Relaxed surfaces of Er3Mn2Co7 (R-3m)

Miller indices refer to the conventional cell with roughly a = 5.0 Å, c = 23.9 Å. A slab's termination, or an adsorbate's site, needn't be the most stable one. Unless it was free, the lattice is the bulk crystal's, which may come from another functional.

A (0001) slab (28 Co, 12 Er and 8 Mn atoms, net moment 66.9 μB), relaxed in r2SCAN:
48
Lattice="5.0864 0 0 0 8.8098 0 0 0 31.0946" pbc="T T F"
Co 0 0.091 7.871
Er 2.543 1.669 8.107
Er 0 5.942 8.108
Co 0 1.652 9.541
Co 2.543 5.83 9.545
Co 1.353 8.113 9.515
Co 3.733 8.113 9.515
Co 1.266 3.777 9.561
Co 3.82 3.777 9.561
Er 2.543 1.464 11.492
Er 0 5.872 11.454
Mn 0 0.006 11.576
Mn 2.543 4.402 11.648
Mn 2.543 7.349 11.607
Mn 0 2.935 11.657
Co 0 1.451 13.621
Co 1.276 3.67 13.637
Co 3.81 3.67 13.637
Co 2.543 5.878 13.62
Co 1.264 8.084 13.602
Co 3.823 8.084 13.602
Er 2.543 1.471 14.9
Er 0 5.871 14.887
Co 2.543 7.353 15.54
Co 0 2.925 15.555
Er 2.543 4.407 16.208
Er 0 8.807 16.195
Co 2.543 0.017 17.474
Co 1.28 2.194 17.493
Co 3.807 2.194 17.493
Co 0 4.4 17.475
Co 1.267 6.608 17.457
Co 3.819 6.608 17.457
Mn 0 5.876 19.447
Mn 2.543 7.343 19.438
Mn 2.543 1.462 19.519
Mn 0 2.929 19.488
Er 0 0.005 19.603
Er 2.543 4.406 19.641
Co 0 4.449 21.549
Co 1.277 6.501 21.533
Co 3.81 6.501 21.533
Co 1.19 2.165 21.579
Co 3.897 2.165 21.579
Co 2.543 8.626 21.553
Er 2.543 4.336 22.987
Er 0 8.609 22.987
Co 2.543 1.378 23.224

A (0001) slab (14 Co, 6 Er and 4 Mn atoms, net moment 33.6 μB), relaxed in r2SCAN with the first 9 atoms held:
24
Lattice="5.0864 0 0 -2.5432 4.4049 0 0 0 30.4762" pbc="T T F"
Co 0 1.467 13.613
Co -1.273 3.672 13.613
Co 1.273 3.672 13.613
Er 2.543 1.468 14.929
Co 0 2.937 15.547
Er 0 0 16.166
Co 2.543 0.002 17.482
Co 1.273 2.202 17.482
Co 3.813 2.202 17.482
Co 0 0 7.828
Er 2.543 1.468 8.065
Co 0 1.494 9.544
Co -1.249 3.658 9.544
Co 1.249 3.658 9.544
Er 2.543 1.468 11.489
Mn 0 0 11.606
Mn 0 2.937 11.602
Mn 2.543 1.468 19.47
Mn 0 2.937 19.466
Er 0 0 19.64
Co -1.271 2.203 21.568
Co 1.271 2.203 21.568
Co 0 4.404 21.568
Er 0 0 22.981

A (10-11) slab (42 Co, 18 Er and 12 Mn atoms, net moment 99.3 μB), relaxed in r2SCAN:
72
Lattice="8.435 0 0 3.0671 9.6993 0 0 0 28.2726" pbc="T T F"
Er 3.128 9.684 7.915
Er 5.047 1.071 8.111
Co 7.32 2.77 8.246
Er 6.813 5.804 8.224
Co 8.926 7.976 8.307
Mn 1.199 2.457 8.996
Mn 2.689 6.983 8.976
Co 5.017 7.737 9.448
Co 2.685 0.515 9.471
Co 3.568 2.92 9.55
Co 4.337 5.232 9.551
Co 7.253 8.401 9.812
Co 5.833 3.47 9.853
Co 8.864 6.522 10.147
Co 7.382 1.571 10.194
Co 8.115 4.114 10.199
Co 9.718 8.997 10.164
Mn 2.073 4.682 10.445
Mn 3.715 9.474 10.6
Er 4.717 1.17 11.352
Er 6.259 6.047 11.365
Co 4.238 4.001 11.729
Co 5.802 8.839 11.711
Er 1.589 2.182 11.946
Er 3.115 6.987 11.953
Co 8.876 5.205 12.337
Co 7.358 0.332 12.35
Er 6.884 3.153 12.598
Er 8.433 8.012 12.574
Mn 2.553 4.526 13.435
Mn 4.109 9.365 13.446
Co 3.433 0.249 13.777
Co 4.195 2.676 13.775
Co 4.968 5.1 13.782
Co 5.739 7.516 13.792
Co 5.751 0.849 14.136
Co 7.285 5.698 14.136
Co 8.069 1.448 14.496
Co 8.831 3.881 14.481
Co 9.601 6.297 14.491
Co 10.374 8.721 14.497
Mn 2.025 2.032 14.827
Mn 3.581 6.87 14.838
Er 6.136 3.385 15.698
Er 7.685 8.244 15.674
Co 4.145 1.366 15.923
Co 5.693 6.192 15.936
Er 3.019 4.41 16.32
Er 4.545 9.214 16.327
Co 10.332 7.396 16.543
Co 8.767 2.558 16.561
Er 6.785 0.527 16.92
Er 8.31 5.35 16.908
Mn 2.419 1.923 17.673
Mn 4.061 6.715 17.828
Co 4.121 0.127 18.079
Co 4.851 2.4 18.108
Co 5.705 4.875 18.125
Co 6.454 7.283 18.073
Co 8.736 7.927 18.419
Co 7.316 2.996 18.461
Co 10.232 6.165 18.721
Co 11.002 8.477 18.723
Co 0.382 1.182 18.802
Co 9.552 3.659 18.825
Mn 3.445 4.413 19.296
Mn 4.935 8.94 19.276
Co 5.643 3.421 19.966
Er 7.757 5.593 20.048
Co 7.249 8.627 20.027
Er 6.455 0.626 20.162
Er 3.006 1.713 20.358

A (01-12) slab (21 Co, 9 Er and 6 Mn atoms, net moment 49.9 μB), relaxed in r2SCAN:
36
Lattice="5.0864 0 0 0 8.435 0 0 0 26.2948" pbc="T T F"
Mn 0 7.257 7.544
Er 2.543 3.716 7.672
Co 1.306 1.007 7.891
Co 3.78 1.007 7.891
Co 0 4.926 8.431
Co 0 2.686 9.032
Er 2.543 6.91 9.096
Co 0 0.278 9.738
Er 2.543 1.644 10.207
Co 1.32 4.219 10.358
Co 3.767 4.219 10.358
Mn 0 6.329 10.396
Mn 2.543 5.853 11.778
Co 1.257 8.014 11.764
Co 3.83 8.014 11.764
Er 0 2.266 12.006
Co 2.543 3.464 12.492
Co 2.543 1.15 13.147
Er 0 5.368 13.147
Co 2.543 7.272 13.802
Er 0 0.034 14.289
Co 1.257 2.722 14.531
Co 3.83 2.722 14.531
Mn 2.543 4.883 14.517
Mn 0 4.407 15.899
Co 1.32 6.517 15.937
Co 3.767 6.517 15.937
Er 2.543 0.657 16.088
Co 0 2.023 16.556
Er 2.543 3.826 17.199
Co 0 8.049 17.263
Co 0 5.81 17.863
Co 1.306 1.294 18.403
Co 3.78 1.294 18.403
Er 2.543 7.019 18.622
Mn 0 3.479 18.751

A (10-14) slab (21 Co, 9 Er and 6 Mn atoms, net moment 50.3 μB), relaxed in r2SCAN:
36
Lattice="5.0864 0 0 0 9.8499 0 0 0 25.4473" pbc="T T F"
Er 0 6.717 7.659
Mn 0 1.117 7.882
Co 0 3.718 8.17
Co 1.313 8.986 8.801
Co 3.774 8.986 8.801
Er 2.543 2.127 9.122
Co 2.543 6.962 9.2
Co 1.308 4.959 9.64
Co 3.778 4.959 9.64
Co 0 0.367 10.305
Mn 0 2.886 10.352
Er 0 7.253 10.747
Er 2.543 9.182 11.22
Mn 2.543 3.755 11.52
Co 2.543 6.237 11.541
Co 1.261 1.679 12.131
Co 3.825 1.679 12.131
Er 0 4.597 12.724
Co 0 9.522 12.724
Co 1.261 7.515 13.316
Co 3.825 7.515 13.316
Co 2.543 2.957 13.907
Mn 2.543 5.439 13.928
Er 2.543 0.011 14.227
Er 0 1.94 14.701
Mn 0 6.307 15.095
Co 0 8.827 15.142
Co 1.308 4.235 15.807
Co 3.778 4.235 15.807
Co 2.543 2.232 16.247
Er 2.543 7.066 16.325
Co 1.313 0.208 16.646
Co 3.774 0.208 16.646
Co 0 5.475 17.277
Mn 0 8.076 17.565
Er 0 2.476 17.788

A (01-15) slab (56 Co, 24 Er and 16 Mn atoms, net moment 132.9 μB), relaxed in r2SCAN:
96
Lattice="10.1727 0 0 2.5432 10.79 0 0 0 28.1924" pbc="T T F"
Er 10.149 0.007 7.91
Co 6.217 7.504 8.15
Co 9.014 7.545 8.127
Co 3.769 7.724 8.093
Co 11.447 7.791 8.065
Er 5.057 5.119 8.343
Er 10.236 5.22 8.279
Mn 5.201 9.811 8.638
Mn 10.012 9.852 8.637
Co 2.34 1.445 9.174
Co 7.833 1.456 9.177
Co 2.567 3.822 9.321
Co 7.621 3.825 9.342
Co 2.558 6.22 9.439
Co 7.633 6.223 9.459
Er 5.095 1.943 9.557
Mn 7.615 8.835 9.716
Mn 2.544 8.769 9.848
Er 10.181 2.551 10.015
Co 3.832 10.763 10.603
Co 11.425 10.759 10.613
Er 5.085 7.647 10.736
Er 10.162 7.677 10.722
Co 6.305 10.69 10.73
Co 8.942 10.681 10.735
Co 6.274 4.747 11.019
Co 3.885 4.775 11.006
Co 1.267 4.853 11.046
Co 8.931 4.819 11.067
Er 7.565 2.346 11.816
Er 2.62 2.376 11.814
Mn 7.618 6.742 11.923
Mn 2.542 6.77 11.939
Co 2.543 9.283 12.237
Co 7.624 9.214 12.256
Co 5.085 0.869 12.505
Co 10.174 0.911 12.489
Co 5.088 3.277 12.71
Co 10.18 3.313 12.734
Mn 5.079 5.762 13.001
Mn 10.176 5.792 13.005
Er 5.073 10.211 13.13
Er 10.183 10.175 13.131
Co 3.802 7.77 13.837
Co 6.342 7.751 13.838
Co 8.881 7.742 13.86
Co 11.477 7.759 13.86
Er 2.546 4.81 14.099
Er 7.627 4.782 14.093
Co 1.291 1.85 14.333
Co 8.869 1.833 14.332
Co 3.831 1.84 14.355
Co 6.37 1.821 14.356
Er 2.532 10.206 15.062
Er 7.643 10.171 15.062
Mn 5.094 3.829 15.191
Mn 10.169 3.799 15.188
Co 5.085 6.315 15.482
Co 10.166 6.279 15.458
Co 5.087 8.722 15.688
Co 10.172 8.68 15.703
Co 2.549 0.378 15.936
Co 7.63 0.309 15.955
Mn 2.555 2.85 16.269
Mn 7.63 2.822 16.253
Er 2.608 7.245 16.376
Er 7.553 7.216 16.378
Co 8.906 4.738 17.146
Co 1.242 4.773 17.125
Co 3.899 4.845 17.174
Co 6.288 4.817 17.186
Er 5.088 1.944 17.456
Er 10.183 1.915 17.47
Co 3.774 9.701 17.457
Co 6.411 9.691 17.462
Co 8.884 9.619 17.59
Co 11.463 9.622 17.579
Er 10.165 7.041 18.177
Mn 7.629 0.822 18.344
Mn 2.558 0.756 18.477
Er 5.078 7.649 18.636
Co 2.54 3.369 18.733
Co 7.615 3.371 18.754
Co 2.552 5.766 18.851
Co 7.605 5.769 18.872
Co 2.34 8.136 19.015
Co 7.833 8.146 19.018
Mn 2.704 10.529 19.555
Mn 7.515 10.57 19.554
Er 5.116 4.473 19.849
Er 10.11 4.371 19.913
Co 3.955 2.087 20.043
Co 8.899 1.801 20.128
Co 6.404 1.868 20.1
Co 1.159 2.047 20.065
Er 10.197 9.584 20.282

A (11-26) slab (35 Co, 15 Er and 10 Mn atoms, net moment 83.9 μB), relaxed in r2SCAN:
60
Lattice="8.8098 0 0 2.9366 9.402 0 0 0 25.9287" pbc="T T F"
Co 3.084 6.695 7.907
Er 7.172 7.849 8.178
Mn 5.934 3.766 8.606
Mn 8.804 3.795 8.591
Er 2.951 3.827 8.706
Co 0.871 1.39 8.825
Co 4.993 1.372 8.826
Co 9.69 6.21 8.757
Er 10.32 9.121 8.774
Co 5.101 6.106 8.949
Co 4.431 8.427 8.874
Co 2.963 0.716 9.705
Co 7.38 5.516 9.735
Er 2.893 6.7 10.564
Co 5.201 0.076 10.698
Mn 1.483 2.496 10.816
Mn 4.391 2.498 10.829
Er 7.36 2.476 10.838
Co 9.519 4.864 10.808
Co 8.802 7.191 10.764
Co 0.664 0.103 10.852
Co 5.15 4.826 10.872
Er 5.901 7.723 11.162
Co 10.247 8.864 11.806
Co 2.881 4.197 11.917
Er 7.366 5.301 12.613
Mn 5.868 1.142 12.936
Co 8.092 8.161 12.919
Er 2.937 1.147 12.964
Mn 8.815 1.152 12.992
Co 5.15 3.529 12.964
Co 9.528 3.535 13.01
Co 4.405 5.848 12.964
Co 3.66 8.167 12.965
Er 10.253 6.395 13.315
Co 5.928 7.499 14.011
Co 7.372 2.832 14.123
Er 2.909 3.973 14.767
Co 5.209 2.191 15.076
Co 8.1 6.832 15.121
Co 3.659 6.87 15.056
Mn 4.419 9.198 15.1
Mn 7.327 9.199 15.112
Er 10.259 9.22 15.091
Co 9.482 2.218 15.231
Co 8.818 4.505 15.165
Er 5.916 4.996 15.365
Co 2.91 1.578 16.224
Co 10.24 6.18 16.194
Co 3.709 5.59 16.98
Co 0.88 0.922 17.103
Co 5.002 0.904 17.103
Co 4.379 3.269 17.055
Er 7.299 2.575 17.155
Co 7.93 5.486 17.171
Er 5.859 7.869 17.223
Mn 2.876 7.93 17.322
Mn 8.815 7.901 17.338
Er 1.638 3.847 17.751
Co 5.726 5 18.021

A (10-10) slab (49 Co, 21 Er and 14 Mn atoms, net moment 117.5 μB), relaxed in r2SCAN with the first 28 atoms held:
84
Lattice="5.0864 0 0 0 23.722 0 0 0 25.5611" pbc="T T F"
Co 1.273 13.796 11.313
Co 3.813 13.796 11.313
Co 1.27 17.834 11.312
Co 3.816 17.834 11.312
Mn 2.543 0.005 12.046
Er 2.543 4.572 12.046
Co 0 5.888 12.045
Er 2.543 7.907 12.046
Co 0 9.926 12.048
Er 2.543 11.243 12.046
Mn 2.543 15.81 12.046
Co 2.543 19.768 12.046
Co 1.273 2.019 12.78
Co 3.813 2.019 12.78
Co 1.27 21.703 12.781
Co 3.816 21.703 12.781
Co 0 3.954 13.515
Mn 0 7.912 13.515
Er 0 12.479 13.515
Co 2.543 13.796 13.513
Er 0 15.815 13.515
Co 2.543 17.834 13.516
Er 0 19.15 13.515
Mn 0 23.717 13.515
Co 1.273 5.888 14.25
Co 3.813 5.888 14.25
Co 1.27 9.926 14.248
Co 3.816 9.926 14.248
Er 0 4.397 7.486
Mn 0 23.678 7.586
Co 2.543 5.95 7.828
Er 0 7.965 7.842
Co 0 19.847 7.871
Co 1.181 2.074 8.576
Co 3.905 2.074 8.576
Co 1.284 21.658 8.564
Co 3.803 21.658 8.564
Mn 2.543 0.048 8.924
Er 2.543 12.142 8.915
Er 2.543 19.138 8.934
Co 2.543 3.975 9.092
Mn 2.543 7.947 9.146
Er 2.543 15.673 9.232
Co 0 17.863 9.195
Co 0 13.769 9.367
Co 1.218 5.908 9.815
Co 3.868 5.908 9.815
Co 1.259 9.897 9.841
Co 3.828 9.897 9.841
Er 0 0.035 10.549
Co 0 11.778 10.533
Co 2.543 2.005 10.619
Er 0 3.408 10.589
Mn 0 7.931 10.613
Mn 0 15.854 10.628
Er 0 20.358 10.645
Co 2.543 21.72 10.616
Er 2.543 3.362 14.929
Mn 2.543 7.965 14.891
Co 0 21.702 14.875
Co 0 1.989 15.02
Co 2.543 11.822 15.012
Er 2.543 20.363 14.959
Er 2.543 23.713 15.048
Mn 2.543 15.754 15.191
Co 1.228 13.694 15.547
Co 3.858 13.694 15.547
Co 1.32 17.812 15.715
Co 3.766 17.812 15.715
Co 2.543 5.97 16.173
Er 0 7.958 16.325
Co 2.543 9.903 16.303
Co 0 19.821 16.39
Er 0 4.482 16.648
Er 0 11.466 16.632
Mn 0 15.612 16.559
Mn 0 23.561 16.652
Co 1.342 1.905 16.896
Co 3.744 1.905 16.896
Co 1.342 21.58 17.049
Co 3.745 21.58 17.049
Co 0 17.896 17.564
Er 2.543 19.213 17.986
Mn 2.543 23.56 18.029

A (02-21) slab (35 Co, 15 Er and 10 Mn atoms, net moment 84.1 μB), relaxed in r2SCAN with the first 19 atoms held:
60
Lattice="5.0864 0 0 -2.5432 15.8827 0 0 0 25.8792" pbc="T T F"
Co 0 1.603 11.118
Co -1.27 9.545 11.115
Co 1.27 9.545 11.115
Er 2.543 2.914 11.238
Mn 2.543 7.462 11.66
Co 2.543 11.403 12.026
Mn 2.543 15.344 12.392
Er 0 4.01 12.814
Co 2.543 5.32 12.934
Co -1.27 13.261 12.937
Co 1.27 13.261 12.937
Er 0 7.331 13.123
Co 1.27 1.4 13.308
Co 3.816 1.4 13.308
Co 2.543 9.341 13.311
Er 0 10.651 13.431
Mn 0 15.199 13.853
Co 2.543 3.258 14.219
Mn 2.543 7.199 14.585
Co 0 11.839 7.855
Mn 0 15.669 7.941
Er 2.543 4.101 8.192
Co -1.287 13.572 8.725
Co 1.287 13.572 8.725
Co 0 5.686 8.802
Er 2.543 7.603 8.821
Er 2.543 11.048 8.868
Co 0 9.753 8.989
Co 1.354 1.797 9.073
Co 3.732 1.797 9.073
Mn 2.543 15.642 9.296
Co 0 3.587 9.79
Mn 0 7.638 10.248
Co 1.343 5.512 10.676
Co 3.743 5.512 10.676
Er 0 12.104 10.68
Co 2.543 13.465 10.785
Er 0 15.474 10.9
Er 2.543 11.701 14.991
Co 0 13.05 15.025
Co 1.309 5.113 15.184
Co 3.778 5.113 15.184
Er 2.543 15.049 15.373
Co -1.333 9.136 15.54
Co 1.333 9.136 15.54
Co 2.543 1.159 15.551
Er 0 2.548 15.582
Mn 0 7.133 15.963
Co 0 10.953 16.411
Mn 0 14.754 16.989
Co 0 5.029 17.07
Co -1.32 12.741 17.148
Co 1.32 12.741 17.148
Co 1.189 0.892 17.397
Co 3.897 0.892 17.397
Er 2.543 3.465 17.432
Er 2.543 6.974 17.409
Co 0 8.931 17.54
Er 2.543 10.447 18.033
Mn 2.543 14.601 18.326
